Relaxed structures from a DFT study of a Ge vacancy near the interface of pseudomorphic Si0.75Ge0.25 on Si(001)

They can include metastable forms and reference structures, such as a clean host or a free molecule. Learned potentials proposed many of the starting structures, and made any amorphous part.

A periodic cell (Ge29Si210, charge -3, net moment 1 μB), relaxed in r2SCAN:
239
Lattice="12.174 0 0 0 12.174 0 0 0 32.9198" pbc="T T T"
Si 7.913 0.61 0.698
Si 11.562 1.869 0.706
Si 3.035 3.045 0.724
Si 6.676 4.299 0.702
Ge 10.339 5.488 0.728
Si 1.824 6.696 0.723
Si 5.464 7.938 0.719
Ge 9.117 9.146 0.725
Ge 0.625 10.321 0.703
Si 4.265 11.577 0.726
Ge 0.009 0.041 2.105
Si 3.655 1.23 2.096
Ge 7.307 2.457 2.098
Si 10.967 3.651 2.126
Si 2.403 4.866 2.081
Si 6.099 6.124 2.074
Si 9.743 7.324 2.14
Si 1.223 8.494 2.129
Si 4.848 9.754 2.106
Si 8.468 10.992 2.104
Si 1.858 0.634 3.489
Si 5.463 1.821 3.481
Si 9.158 3.052 3.498
Si 0.599 4.303 3.489
Ge 4.241 5.524 3.466
Si 7.9 6.735 3.461
Si 11.57 7.918 3.502
Si 3.028 9.162 3.493
Si 6.662 10.376 3.481
Ge 10.299 11.591 3.519
Si 7.284 8.545 4.82
Si 6.079 0.028 4.863
Si 9.713 1.268 4.919
Ge 1.204 2.459 4.897
Ge 4.863 3.651 4.903
Ge 8.523 4.903 4.877
Si 0.001 6.11 4.893
Si 3.604 7.351 4.876
Si 10.961 9.736 4.86
Si 2.451 11.002 4.859
Ge 5.469 7.927 6.247
Ge 9.117 9.122 6.238
Si 4.251 11.65 6.232
Si 7.876 0.674 6.251
Si 11.526 1.854 6.301
Si 3.023 3.084 6.316
Si 6.697 4.285 6.295
Si 10.37 5.496 6.28
Si 1.816 6.733 6.274
Ge 0.599 10.406 6.266
Si 9.709 7.286 7.644
Si 1.209 8.559 7.647
Si 12.144 0.064 7.698
Si 3.648 1.26 7.655
Si 7.289 2.471 7.655
Si 10.946 3.68 7.666
Si 2.423 4.917 7.659
Si 6.07 6.088 7.659
Ge 4.873 9.835 7.65
Ge 8.518 11.02 7.661
Si 1.822 0.663 9.024
Si 5.463 1.896 9.027
Si 9.115 3.064 9.029
Si 0.601 4.3 9.028
Si 4.255 5.484 9.031
Si 7.896 6.691 9.008
Ge 11.534 7.96 9.034
Ge 3.008 9.228 9.083
Si 6.692 10.422 9.066
Si 10.332 11.636 9.095
Si 1.241 2.483 10.381
Si 4.854 3.686 10.434
Si 8.474 4.877 10.378
Si 0.011 6.114 10.405
Ge 3.657 7.32 10.447
Ge 7.303 8.551 10.406
Ge 6.096 0.094 10.466
Si 9.656 1.271 10.464
Si 10.933 9.805 10.451
Si 2.407 11.09 10.484
Ge 11.578 1.822 11.763
Si 3.022 3.064 11.796
Si 6.697 4.291 11.792
Ge 10.31 5.537 11.758
Si 1.797 6.701 11.808
Si 5.493 7.945 11.835
Si 9.11 9.222 11.825
Si 0.601 10.374 11.797
Si 7.849 0.778 11.945
Ge 4.225 11.768 11.946
Si 2.462 4.894 13.144
Si 1.241 8.544 13.139
Ge 10.955 3.678 13.194
Si 6.066 6.101 13.159
Si 9.676 7.371 13.16
Ge 4.876 9.792 13.224
Si 8.475 11.047 13.196
Si 12.172 12.156 13.182
Si 3.711 1.494 13.424
Si 7.086 2.582 13.373
Si 1.838 0.567 14.51
Si 9.067 3.113 14.518
Si 0.673 4.234 14.519
Si 4.363 5.183 14.508
Si 7.876 6.744 14.536
Ge 11.555 7.945 14.516
Si 10.335 11.584 14.532
Si 3.052 9.03 14.566
Si 6.664 10.546 14.623
Si 5.151 2.766 15.234
Si 3.722 7.119 15.836
Si 5.968 0.299 15.924
Ge 9.681 1.249 15.913
Ge 1.234 2.381 15.936
Si 8.505 4.904 15.914
Ge 0.036 6.051 15.915
Si 7.28 8.607 15.888
Si 10.942 9.777 15.918
Si 2.457 10.907 15.892
Si 6.614 4.045 17.034
Si 3.281 2.91 17.059
Si 5.49 7.841 17.224
Si 7.85 0.57 17.303
Si 11.545 1.809 17.3
Si 10.338 5.45 17.275
Si 1.918 6.632 17.264
Si 9.126 9.115 17.264
Si 0.625 10.327 17.257
Si 4.282 11.522 17.264
Si 2.547 4.726 18.503
Si 6.092 5.926 18.477
Si 3.648 1.172 18.61
Si 7.324 2.432 18.614
Si 10.96 3.633 18.645
Si 9.745 7.279 18.616
Si 1.249 8.474 18.599
Si 4.874 9.67 18.595
Si 8.519 10.926 18.633
Si 0.005 12.145 18.634
Si 0.684 4.211 19.917
Si 4.294 5.417 19.924
Si 7.888 6.61 19.908
Si 1.837 0.58 19.988
Si 5.49 1.789 19.96
Si 9.137 3.013 19.998
Si 11.588 7.875 19.964
Si 3.057 9.094 19.977
Si 6.691 10.293 19.973
Si 10.352 11.527 19.988
Si 9.75 1.184 21.349
Si 1.228 2.407 21.338
Si 4.885 3.613 21.327
Si 8.531 4.843 21.337
Si 0.044 6.036 21.301
Si 3.671 7.245 21.305
Si 7.301 8.446 21.302
Si 10.974 9.697 21.337
Si 2.445 10.921 21.341
Si 6.094 12.137 21.328
Si 7.918 0.569 22.699
Si 11.577 1.801 22.705
Si 3.057 3.019 22.697
Si 6.704 4.229 22.699
Si 10.377 5.447 22.677
Si 1.847 6.661 22.686
Si 5.483 7.869 22.686
Si 9.132 9.076 22.676
Si 0.62 10.316 22.706
Si 4.272 11.537 22.699
Si 3.661 1.192 24.062
Si 7.312 2.402 24.062
Si 10.964 3.629 24.063
Si 2.445 4.843 24.063
Si 6.095 6.055 24.064
Si 9.76 7.269 24.052
Si 1.233 8.487 24.059
Si 4.88 9.704 24.052
Si 8.529 10.911 24.05
Si 0.012 12.148 24.066
Si 1.835 0.591 25.43
Si 5.485 1.804 25.428
Si 9.136 3.021 25.426
Si 0.615 4.244 25.428
Si 4.268 5.457 25.43
Si 7.928 6.669 25.421
Si 11.576 7.89 25.425
Si 3.054 9.108 25.424
Si 6.703 10.318 25.422
Si 10.352 11.539 25.421
Si 9.744 1.195 26.791
Si 1.223 2.42 26.794
Si 4.875 3.631 26.794
Si 8.525 4.846 26.793
Si 0.005 6.069 26.797
Si 3.659 7.286 26.792
Si 7.317 8.497 26.789
Si 10.966 9.72 26.791
Si 2.444 10.938 26.791
Si 6.093 12.149 26.788
Si 7.914 0.596 28.156
Si 11.569 1.817 28.159
Si 3.048 3.035 28.16
Si 6.696 4.247 28.161
Si 10.348 5.463 28.159
Si 1.831 6.688 28.159
Si 5.486 7.898 28.153
Si 9.137 9.121 28.158
Si 0.616 10.338 28.156
Si 4.265 11.554 28.16
Si 3.656 1.211 29.527
Si 7.302 2.421 29.527
Si 10.958 3.643 29.532
Si 2.439 4.865 29.525
Si 6.082 6.074 29.525
Si 9.736 7.292 29.521
Si 1.224 8.517 29.525
Si 4.877 9.726 29.518
Si 8.525 10.95 29.526
Si 0.008 12.167 29.523
Si 1.829 0.61 30.894
Si 5.475 1.827 30.902
Si 9.124 3.04 30.894
Si 0.614 4.264 30.892
Si 4.256 5.48 30.9
Si 7.903 6.697 30.886
Si 11.564 7.908 30.879
Si 3.054 9.126 30.89
Si 6.693 10.349 30.888
Si 10.353 11.574 30.887
Si 8.493 4.869 32.245
Si 7.273 8.518 32.249
Si 10.952 9.738 32.226
Si 2.472 10.963 32.246
Si 9.743 1.222 32.266
Si 1.22 2.441 32.261
Si 4.856 3.656 32.27
Si 0.017 6.099 32.252
Si 3.647 7.307 32.274
Si 6.086 12.173 32.264

A periodic cell (Ge29Si210, charge -3, net moment 1 μB), relaxed in r2SCAN:
239
Lattice="12.174 0 0 0 12.174 0 0 0 32.9198" pbc="T T T"
Si 7.924 0.603 0.7
Si 11.571 1.859 0.706
Si 3.044 3.033 0.721
Si 6.688 4.288 0.704
Ge 10.351 5.478 0.729
Si 1.836 6.684 0.72
Si 5.478 7.925 0.72
Ge 9.128 9.138 0.727
Ge 0.634 10.311 0.702
Si 4.275 11.566 0.726
Ge 0.027 0.031 2.104
Si 3.674 1.219 2.096
Ge 7.33 2.449 2.104
Si 10.987 3.641 2.128
Si 2.421 4.853 2.078
Si 6.122 6.111 2.076
Si 9.765 7.317 2.14
Si 1.244 8.483 2.123
Si 4.87 9.742 2.103
Si 8.49 10.986 2.107
Si 1.881 0.616 3.487
Si 5.487 1.802 3.482
Si 9.187 3.035 3.506
Si 0.624 4.287 3.489
Ge 4.265 5.499 3.461
Si 7.932 6.713 3.464
Si 11.599 7.904 3.5
Si 3.054 9.142 3.486
Si 6.688 10.36 3.479
Ge 10.326 11.576 3.524
Si 7.319 8.527 4.811
Si 2.49 10.983 4.85
Si 6.111 0.01 4.865
Si 9.753 1.252 4.93
Ge 1.236 2.442 4.895
Ge 4.896 3.631 4.904
Ge 8.569 4.885 4.891
Si 0.034 6.097 4.893
Si 3.631 7.326 4.865
Si 11.006 9.722 4.86
Ge 5.502 7.896 6.224
Ge 9.163 9.09 6.224
Si 4.284 11.627 6.231
Si 7.915 0.647 6.253
Si 11.574 1.832 6.316
Si 3.058 3.055 6.314
Si 6.739 4.256 6.294
Si 10.428 5.467 6.301
Si 1.849 6.712 6.272
Ge 0.653 10.387 6.267
Si 2.453 4.889 7.648
Si 6.107 6.066 7.642
Si 9.756 7.265 7.648
Ge 4.906 9.793 7.627
Ge 8.573 10.982 7.644
Si 0.057 0.047 7.707
Si 3.692 1.238 7.66
Si 7.335 2.444 7.659
Si 11.024 3.652 7.701
Si 1.261 8.54 7.651
Si 5.51 1.863 9.027
Si 9.172 3.032 9.03
Si 4.285 5.459 8.996
Si 7.933 6.657 8.995
Ge 11.588 7.938 9.038
Si 6.737 10.363 9.019
Si 1.896 0.658 9.077
Si 0.695 4.244 9.087
Ge 3.055 9.221 9.094
Si 10.412 11.589 9.056
Ge 6.131 0.007 10.407
Si 9.789 1.222 10.415
Si 4.859 3.672 10.402
Si 8.502 4.846 10.373
Si 0.047 6.082 10.404
Ge 3.678 7.278 10.419
Ge 7.34 8.511 10.396
Si 1.421 2.468 10.512
Si 11.01 9.793 10.455
Si 2.523 11.091 10.529
Si 6.696 4.23 11.749
Ge 10.333 5.504 11.746
Si 7.966 0.653 11.79
Ge 11.671 1.803 11.779
Si 1.818 6.689 11.804
Si 5.514 7.866 11.806
Si 9.167 9.181 11.796
Si 0.681 10.4 11.813
Si 3.266 2.962 11.992
Ge 4.333 11.834 12.037
Si 6.996 2.338 13.121
Si 2.424 4.853 13.123
Si 6.067 6.031 13.148
Si 9.693 7.334 13.142
Si 1.261 8.543 13.134
Si 0.214 0.037 13.235
Ge 10.865 3.619 13.187
Ge 4.909 9.728 13.153
Si 8.569 11 13.162
Si 4.607 1.578 13.931
Si 2.163 0.682 14.543
Si 8.896 3 14.463
Si 0.602 4.225 14.504
Si 4.215 5.458 14.524
Si 7.878 6.687 14.508
Ge 11.555 7.948 14.501
Si 3.048 9.125 14.55
Si 10.442 11.593 14.499
Si 6.735 10.373 14.554
Si 5.866 0.079 15.683
Si 4.728 3.469 15.68
Ge 9.641 1.212 15.869
Ge 1.188 2.385 15.912
Si 8.438 4.835 15.858
Ge 12.157 6.048 15.903
Si 3.635 7.289 15.888
Si 7.292 8.517 15.879
Si 10.929 9.775 15.906
Si 2.414 10.952 15.903
Si 7.715 0.583 17.146
Si 6.556 4.166 17.118
Si 10.265 5.436 17.244
Si 5.458 7.902 17.242
Si 9.099 9.123 17.247
Si 4.25 11.526 17.24
Si 11.486 1.819 17.272
Si 3.033 3.06 17.262
Si 1.83 6.69 17.281
Si 0.584 10.348 17.256
Si 6.029 6.017 18.542
Si 3.621 1.198 18.59
Si 7.233 2.412 18.554
Si 10.901 3.641 18.627
Si 2.411 4.859 18.637
Si 9.698 7.283 18.6
Si 1.186 8.517 18.62
Si 4.841 9.718 18.619
Si 8.426 10.966 18.557
Si 12.122 12.167 18.616
Si 9.057 3.021 19.949
Si 7.854 6.654 19.932
Si 10.271 11.556 19.94
Si 1.791 0.606 19.962
Si 5.437 1.811 19.963
Si 0.567 4.254 19.977
Si 4.236 5.471 19.98
Si 11.527 7.893 19.968
Si 3.013 9.121 19.981
Si 6.659 10.327 19.977
Si 9.688 1.204 21.321
Si 1.182 2.426 21.334
Si 4.84 3.638 21.335
Si 8.476 4.85 21.322
Si 12.138 6.077 21.342
Si 3.624 7.296 21.343
Si 7.266 8.487 21.317
Si 10.902 9.731 21.313
Si 2.399 10.954 21.332
Si 6.053 12.164 21.332
Si 7.877 0.595 22.699
Si 11.523 1.815 22.686
Si 3.01 3.038 22.698
Si 6.662 4.25 22.702
Si 10.306 5.463 22.691
Si 1.795 6.687 22.701
Si 5.449 7.905 22.703
Si 9.092 9.106 22.687
Si 0.564 10.341 22.682
Si 4.228 11.561 22.698
Si 3.624 1.214 24.063
Si 7.279 2.424 24.065
Si 10.925 3.641 24.059
Si 2.407 4.863 24.066
Si 6.06 6.079 24.067
Si 9.71 7.29 24.06
Si 1.185 8.52 24.056
Si 4.844 9.736 24.062
Si 8.491 10.94 24.057
Si 12.14 12.167 24.055
Si 1.796 0.604 25.423
Si 5.453 1.82 25.429
Si 9.106 3.033 25.43
Si 0.581 4.254 25.426
Si 4.236 5.472 25.43
Si 7.889 6.686 25.431
Si 11.539 7.904 25.425
Si 3.016 9.128 25.422
Si 6.67 10.341 25.43
Si 10.32 11.554 25.424
Si 9.721 1.209 26.795
Si 1.198 2.432 26.793
Si 4.852 3.648 26.794
Si 8.503 4.86 26.795
Si 12.155 6.082 26.793
Si 3.632 7.304 26.789
Si 7.288 8.516 26.794
Si 10.938 9.733 26.792
Si 2.416 10.956 26.79
Si 6.068 12.169 26.795
Si 7.895 0.604 28.16
Si 11.55 1.823 28.16
Si 3.029 3.04 28.159
Si 6.678 4.253 28.162
Si 10.331 5.47 28.159
Si 1.812 6.694 28.157
Si 5.463 7.907 28.155
Si 9.116 9.128 28.161
Si 0.595 10.344 28.156
Si 4.243 11.563 28.16
Si 12.171 -0.001 29.523
Si 3.645 1.219 29.529
Si 7.292 2.43 29.53
Si 10.949 3.651 29.532
Si 2.429 4.871 29.523
Si 6.072 6.082 29.524
Si 9.726 7.299 29.522
Si 1.213 8.523 29.524
Si 4.864 9.735 29.519
Si 8.514 10.958 29.529
Si 1.823 0.607 30.894
Si 5.47 1.825 30.903
Si 9.12 3.04 30.895
Si 0.611 4.263 30.892
Si 4.253 5.477 30.9
Si 7.899 6.695 30.886
Si 11.559 7.906 30.879
Si 3.048 9.123 30.89
Si 6.687 10.348 30.89
Si 10.348 11.573 30.888
Si 8.499 4.869 32.247
Si 7.279 8.517 32.25
Si 10.956 9.736 32.226
Si 2.475 10.961 32.246
Si 9.748 1.222 32.266
Si 1.223 2.438 32.26
Si 4.862 3.654 32.272
Si 0.023 6.097 32.252
Si 3.654 7.304 32.273
Si 6.091 12.172 32.266

A periodic cell (Ge29Si210, charge -2), relaxed in r2SCAN:
239
Lattice="12.174 0 0 0 12.174 0 0 0 32.9198" pbc="T T T"
Si 7.925 0.605 0.701
Si 11.573 1.86 0.706
Si 3.045 3.035 0.722
Si 6.689 4.29 0.704
Ge 10.352 5.481 0.729
Si 1.837 6.687 0.719
Si 5.479 7.927 0.72
Ge 9.129 9.14 0.727
Ge 0.634 10.313 0.702
Si 4.276 11.568 0.725
Ge 0.028 0.033 2.104
Si 3.675 1.221 2.096
Ge 7.33 2.451 2.105
Si 10.988 3.643 2.127
Si 2.423 4.856 2.078
Si 6.123 6.113 2.077
Si 9.767 7.319 2.138
Si 1.245 8.486 2.122
Si 4.871 9.745 2.102
Si 8.491 10.989 2.106
Si 1.881 0.619 3.487
Si 5.487 1.805 3.482
Si 9.187 3.039 3.506
Si 0.624 4.289 3.489
Ge 4.265 5.502 3.462
Si 7.933 6.715 3.464
Si 11.6 7.907 3.499
Si 3.055 9.145 3.486
Si 6.688 10.364 3.478
Ge 10.327 11.579 3.523
Si 7.319 8.531 4.811
Si 6.112 0.013 4.865
Si 9.752 1.255 4.93
Ge 1.236 2.444 4.895
Ge 4.896 3.634 4.904
Ge 8.57 4.888 4.892
Si 0.035 6.1 4.891
Si 3.632 7.329 4.864
Si 11.006 9.725 4.86
Si 2.489 10.986 4.85
Ge 5.502 7.899 6.223
Ge 9.162 9.094 6.223
Si 4.284 11.63 6.231
Si 7.914 0.651 6.253
Si 11.573 1.835 6.315
Si 3.057 3.059 6.313
Si 6.739 4.26 6.293
Si 10.429 5.471 6.301
Si 1.849 6.716 6.271
Ge 0.652 10.39 6.267
Si 2.452 4.893 7.647
Si 6.107 6.071 7.642
Si 9.755 7.269 7.647
Ge 4.905 9.796 7.626
Ge 8.572 10.985 7.644
Si 0.056 0.051 7.707
Si 3.691 1.241 7.66
Si 7.334 2.447 7.659
Si 11.024 3.655 7.701
Si 1.261 8.543 7.65
Si 5.509 1.866 9.027
Si 9.171 3.035 9.03
Si 4.284 5.463 8.995
Si 7.932 6.66 8.994
Ge 11.587 7.941 9.037
Si 6.735 10.365 9.018
Si 1.895 0.66 9.076
Si 0.696 4.246 9.088
Ge 3.055 9.223 9.093
Si 10.411 11.592 9.056
Ge 6.128 0.009 10.407
Si 9.787 1.225 10.415
Si 4.86 3.675 10.401
Si 8.502 4.849 10.372
Si 0.046 6.085 10.404
Ge 3.677 7.281 10.419
Ge 7.339 8.514 10.395
Si 1.421 2.469 10.514
Si 11.008 9.795 10.455
Si 2.521 11.092 10.527
Si 6.696 4.234 11.748
Ge 10.332 5.506 11.746
Si 7.963 0.655 11.789
Ge 11.668 1.805 11.779
Si 1.817 6.691 11.803
Si 5.513 7.87 11.805
Si 9.166 9.183 11.796
Si 0.68 10.402 11.812
Si 3.267 2.967 11.993
Ge 4.329 11.837 12.035
Si 6.992 2.341 13.118
Si 2.421 4.856 13.125
Si 6.064 6.035 13.148
Si 9.691 7.336 13.142
Si 1.259 8.545 13.135
Si 0.213 0.039 13.233
Ge 10.862 3.621 13.186
Ge 4.908 9.732 13.152
Si 8.568 11.003 13.162
Si 4.601 1.584 13.926
Si 2.163 0.682 14.543
Si 8.893 3 14.464
Si 0.599 4.225 14.504
Si 4.213 5.459 14.526
Si 7.875 6.688 14.508
Ge 11.554 7.948 14.501
Si 3.047 9.127 14.549
Si 10.441 11.594 14.499
Si 6.734 10.375 14.554
Si 5.863 0.082 15.682
Si 4.727 3.469 15.68
Ge 9.638 1.212 15.868
Ge 1.187 2.386 15.911
Si 8.435 4.836 15.858
Ge 12.155 6.048 15.903
Si 3.633 7.291 15.889
Si 7.29 8.518 15.879
Si 10.927 9.775 15.905
Si 2.413 10.952 15.903
Si 7.713 0.582 17.146
Si 6.555 4.165 17.119
Si 10.263 5.434 17.244
Si 5.457 7.9 17.243
Si 9.098 9.121 17.247
Si 4.249 11.525 17.241
Si 11.485 1.817 17.271
Si 3.031 3.058 17.262
Si 1.828 6.688 17.281
Si 0.583 10.346 17.256
Si 6.028 6.016 18.543
Si 3.62 1.196 18.591
Si 7.231 2.41 18.555
Si 10.9 3.639 18.627
Si 2.41 4.857 18.638
Si 9.697 7.281 18.601
Si 1.185 8.515 18.62
Si 4.841 9.716 18.62
Si 8.424 10.965 18.557
Si 12.12 12.165 18.616
Si 9.057 3.018 19.95
Si 7.853 6.651 19.932
Si 10.27 11.553 19.939
Si 1.79 0.601 19.962
Si 5.436 1.808 19.963
Si 0.566 4.251 19.976
Si 4.236 5.468 19.981
Si 11.526 7.889 19.968
Si 3.012 9.118 19.98
Si 6.659 10.323 19.978
Si 9.688 1.201 21.321
Si 1.182 2.422 21.334
Si 4.839 3.634 21.336
Si 8.475 4.848 21.322
Si 12.139 6.073 21.343
Si 3.624 7.293 21.343
Si 7.266 8.484 21.319
Si 10.902 9.728 21.313
Si 2.399 10.951 21.333
Si 6.054 12.16 21.333
Si 7.878 0.591 22.7
Si 11.524 1.81 22.687
Si 3.01 3.033 22.698
Si 6.663 4.245 22.703
Si 10.307 5.458 22.692
Si 1.796 6.682 22.703
Si 5.449 7.9 22.704
Si 9.092 9.101 22.689
Si 0.563 10.337 22.683
Si 4.228 11.556 22.698
Si 3.625 1.209 24.064
Si 7.28 2.42 24.066
Si 10.926 3.637 24.059
Si 2.408 4.858 24.067
Si 6.061 6.074 24.067
Si 9.712 7.286 24.061
Si 1.186 8.516 24.056
Si 4.845 9.732 24.063
Si 8.493 10.935 24.058
Si 12.141 12.162 24.056
Si 1.797 0.6 25.424
Si 5.454 1.816 25.429
Si 9.107 3.029 25.43
Si 0.582 4.25 25.427
Si 4.237 5.468 25.431
Si 7.891 6.682 25.431
Si 11.54 7.9 25.426
Si 3.017 9.124 25.422
Si 6.672 10.337 25.43
Si 10.321 11.55 25.426
Si 9.722 1.206 26.796
Si 1.2 2.428 26.794
Si 4.854 3.644 26.795
Si 8.505 4.857 26.796
Si 12.156 6.078 26.794
Si 3.633 7.3 26.789
Si 7.29 8.512 26.795
Si 10.94 9.729 26.793
Si 2.418 10.952 26.79
Si 6.07 12.166 26.795
Si 7.896 0.602 28.162
Si 11.552 1.821 28.162
Si 3.031 3.038 28.159
Si 6.679 4.251 28.163
Si 10.332 5.468 28.16
Si 1.813 6.691 28.157
Si 5.464 7.905 28.154
Si 9.117 9.126 28.161
Si 0.597 10.342 28.157
Si 4.244 11.561 28.16
Si 3.647 1.217 29.529
Si 7.294 2.429 29.531
Si 10.951 3.649 29.532
Si 2.432 4.869 29.523
Si 6.074 6.081 29.524
Si 9.729 7.297 29.522
Si 1.216 8.521 29.524
Si 4.866 9.733 29.519
Si 8.516 10.956 29.529
Si -0.001 12.171 29.523
Si 1.825 0.607 30.894
Si 5.471 1.825 30.903
Si 9.122 3.04 30.895
Si 0.613 4.263 30.892
Si 4.254 5.478 30.899
Si 7.9 6.696 30.886
Si 11.561 7.907 30.879
Si 3.051 9.123 30.89
Si 6.688 10.348 30.89
Si 10.349 11.573 30.888
Si 8.501 4.87 32.247
Si 10.958 9.737 32.227
Si 2.477 10.961 32.246
Si 6.093 -0.001 32.267
Si 9.749 1.222 32.267
Si 1.225 2.439 32.26
Si 4.863 3.655 32.272
Si 0.024 6.098 32.252
Si 3.656 7.305 32.273
Si 7.281 8.518 32.25

A periodic cell (Ge29Si210, charge -1, net moment 1 μB), relaxed in r2SCAN:
239
Lattice="12.174 0 0 0 12.174 0 0 0 32.9198" pbc="T T T"
Si 7.918 0.602 0.695
Si 11.565 1.855 0.7
Si 3.038 3.031 0.717
Si 6.682 4.287 0.697
Ge 10.346 5.476 0.72
Si 1.831 6.684 0.714
Si 5.472 7.926 0.713
Ge 9.123 9.137 0.719
Ge 0.629 10.31 0.696
Si 4.271 11.566 0.721
Ge 0.015 0.026 2.096
Si 3.662 1.216 2.09
Ge 7.314 2.446 2.094
Si 10.973 3.636 2.115
Si 2.408 4.85 2.069
Si 6.109 6.109 2.065
Si 9.753 7.312 2.124
Si 1.234 8.481 2.112
Si 4.86 9.74 2.095
Si 8.479 10.982 2.096
Ge 4.249 5.496 3.446
Si 7.917 6.71 3.447
Si 1.865 0.611 3.478
Si 5.473 1.799 3.472
Si 9.168 3.033 3.489
Si 0.605 4.28 3.474
Si 11.584 7.897 3.481
Si 3.041 9.138 3.474
Si 6.677 10.357 3.468
Ge 10.312 11.569 3.51
Si 3.611 7.319 4.846
Si 7.305 8.521 4.796
Si 10.983 9.709 4.841
Si 2.466 10.975 4.838
Si 6.093 0.004 4.851
Si 9.728 1.247 4.907
Ge 1.213 2.437 4.881
Ge 4.874 3.629 4.888
Ge 8.544 4.882 4.87
Si 0.006 6.087 4.87
Si 7.895 0.638 6.235
Si 1.82 6.701 6.24
Ge 5.484 7.887 6.197
Ge 9.148 9.073 6.212
Ge 0.623 10.37 6.247
Si 4.263 11.618 6.212
Si 11.541 1.828 6.29
Si 3.032 3.056 6.294
Si 6.715 4.256 6.273
Si 10.393 5.468 6.276
Si 3.659 1.231 7.63
Si 7.312 2.44 7.63
Si 2.423 4.892 7.626
Si 6.09 6.068 7.622
Si 9.729 7.25 7.647
Si 1.218 8.513 7.622
Ge 4.881 9.777 7.598
Ge 8.554 10.967 7.618
Si 0.002 0.032 7.669
Si 10.975 3.652 7.666
Si 1.84 0.641 9.014
Si 5.483 1.857 8.987
Si 9.135 3.028 9.014
Si 0.635 4.267 9.037
Si 4.257 5.484 8.965
Si 7.904 6.642 8.997
Ge 11.56 7.921 9.04
Ge 3.022 9.171 9.038
Si 6.722 10.323 8.98
Si 10.373 11.577 9.049
Si 4.853 3.69 10.337
Ge 6.138 12.163 10.333
Si 9.73 1.216 10.398
Si 1.284 2.454 10.407
Si 8.469 4.825 10.378
Si 0.021 6.069 10.419
Ge 3.662 7.28 10.428
Ge 7.319 8.498 10.398
Si 10.968 9.778 10.448
Si 2.42 11.03 10.421
Si 7.912 0.637 11.788
Ge 11.598 1.8 11.772
Si 3.116 3.052 11.787
Si 6.644 4.223 11.756
Ge 10.296 5.493 11.759
Si 1.812 6.669 11.816
Si 5.5 7.876 11.824
Si 9.139 9.175 11.805
Si 0.644 10.369 11.798
Ge 4.285 11.657 11.81
Si 6.86 2.291 13.11
Si 1.259 8.533 13.14
Si 0.175 0.025 13.197
Si 4.147 1.447 13.218
Ge 10.793 3.6 13.205
Si 2.417 4.838 13.163
Si 6.05 6.029 13.169
Si 9.678 7.334 13.154
Ge 4.924 9.749 13.194
Si 8.558 11.008 13.168
Si 2.126 0.671 14.494
Si 8.797 2.977 14.504
Si 0.568 4.213 14.513
Si 7.864 6.707 14.529
Ge 11.553 7.946 14.508
Si 10.432 11.601 14.51
Si 4.26 5.345 14.574
Si 3.06 9.1 14.557
Si 6.728 10.488 14.599
Si 4.898 3.401 15.837
Si 6.012 0.212 15.868
Ge 9.667 1.225 15.899
Ge 1.262 2.408 15.911
Si 8.435 4.855 15.889
Ge -0.001 6.053 15.914
Si 3.671 7.243 15.889
Si 7.291 8.57 15.886
Si 10.955 9.787 15.911
Si 2.492 10.968 15.89
Si 6.617 4.225 17.244
Si 0.63 10.378 17.242
Si 7.835 0.579 17.295
Si 11.547 1.826 17.269
Si 3.099 3.065 17.298
Si 10.287 5.438 17.255
Si 1.857 6.69 17.286
Si 5.478 7.913 17.255
Si 9.124 9.137 17.258
Si 4.302 11.575 17.267
Si 12.16 0.001 18.628
Si 3.644 1.209 18.64
Si 7.296 2.438 18.635
Si 10.945 3.646 18.634
Si 6.071 6.073 18.615
Si 9.724 7.293 18.608
Si 1.224 8.536 18.611
Si 4.867 9.736 18.628
Si 8.502 10.944 18.642
Si 2.441 4.869 18.655
Si 1.814 0.611 19.994
Si 5.472 1.822 20
Si 9.121 3.036 19.998
Si 0.6 4.265 19.994
Si 4.261 5.487 20.008
Si 7.899 6.689 19.98
Si 11.561 7.909 19.965
Si 3.041 9.133 19.991
Si 6.685 10.331 20.004
Si 10.336 11.555 19.991
Si 12.167 6.093 21.349
Si 10.951 9.727 21.346
Si 9.733 1.209 21.356
Si 1.206 2.436 21.356
Si 4.866 3.651 21.36
Si 8.518 4.87 21.351
Si 3.644 7.31 21.362
Si 7.297 8.508 21.359
Si 2.425 10.957 21.355
Si 6.082 12.168 21.358
Si 7.909 0.601 22.719
Si 11.557 1.824 22.718
Si 3.035 3.045 22.717
Si 6.694 4.259 22.718
Si 10.342 5.482 22.714
Si 1.818 6.697 22.718
Si 5.472 7.91 22.724
Si 9.127 9.122 22.715
Si 0.601 10.34 22.715
Si 4.253 11.564 22.717
Si 3.645 1.218 24.078
Si 7.302 2.431 24.079
Si 10.951 3.653 24.078
Si 2.426 4.87 24.08
Si 6.082 6.083 24.083
Si 9.735 7.302 24.083
Si 1.211 8.52 24.083
Si 4.865 9.74 24.081
Si 8.52 10.951 24.081
Si 12.168 12.17 24.078
Si 1.82 0.608 25.441
Si 5.474 1.824 25.439
Si 9.127 3.041 25.442
Si 0.602 4.261 25.443
Si 4.255 5.476 25.441
Si 7.909 6.693 25.444
Si 11.56 7.911 25.446
Si 3.04 9.13 25.442
Si 6.692 10.345 25.442
Si 10.345 11.563 25.445
Si 6.083 -0.001 26.804
Si 9.737 1.217 26.808
Si 1.214 2.435 26.805
Si 4.866 3.649 26.802
Si 8.516 4.865 26.806
Si 12.169 6.086 26.808
Si 3.649 7.304 26.802
Si 7.303 8.52 26.805
Si 10.954 9.739 26.808
Si 2.433 10.958 26.804
Si 7.907 0.608 28.167
Si 11.564 1.828 28.171
Si 3.042 3.043 28.166
Si 6.689 4.256 28.168
Si 10.342 5.473 28.168
Si 1.825 6.697 28.166
Si 5.476 7.909 28.163
Si 9.128 9.132 28.169
Si 0.609 10.348 28.167
Si 4.257 11.566 28.168
Si 0.004 0.001 29.529
Si 3.652 1.22 29.533
Si 7.298 2.431 29.534
Si 10.955 3.653 29.538
Si 2.436 4.871 29.528
Si 6.078 6.083 29.528
Si 9.732 7.301 29.527
Si 1.221 8.524 29.53
Si 4.871 9.735 29.523
Si 8.52 10.96 29.532
Si 1.828 0.609 30.896
Si 5.474 1.827 30.904
Si 9.124 3.04 30.895
Si 0.616 4.264 30.893
Si 4.256 5.479 30.9
Si 7.902 6.696 30.887
Si 11.563 7.908 30.88
Si 3.054 9.125 30.892
Si 6.691 10.35 30.891
Si 10.351 11.574 30.888
Si 8.496 4.867 32.243
Si 0.02 6.097 32.249
Si 7.276 8.517 32.247
Si 10.954 9.736 32.225
Si 2.474 10.961 32.245
Si 9.744 1.22 32.264
Si 1.221 2.437 32.259
Si 4.858 3.653 32.269
Si 3.652 7.304 32.27
Si 6.088 12.172 32.264
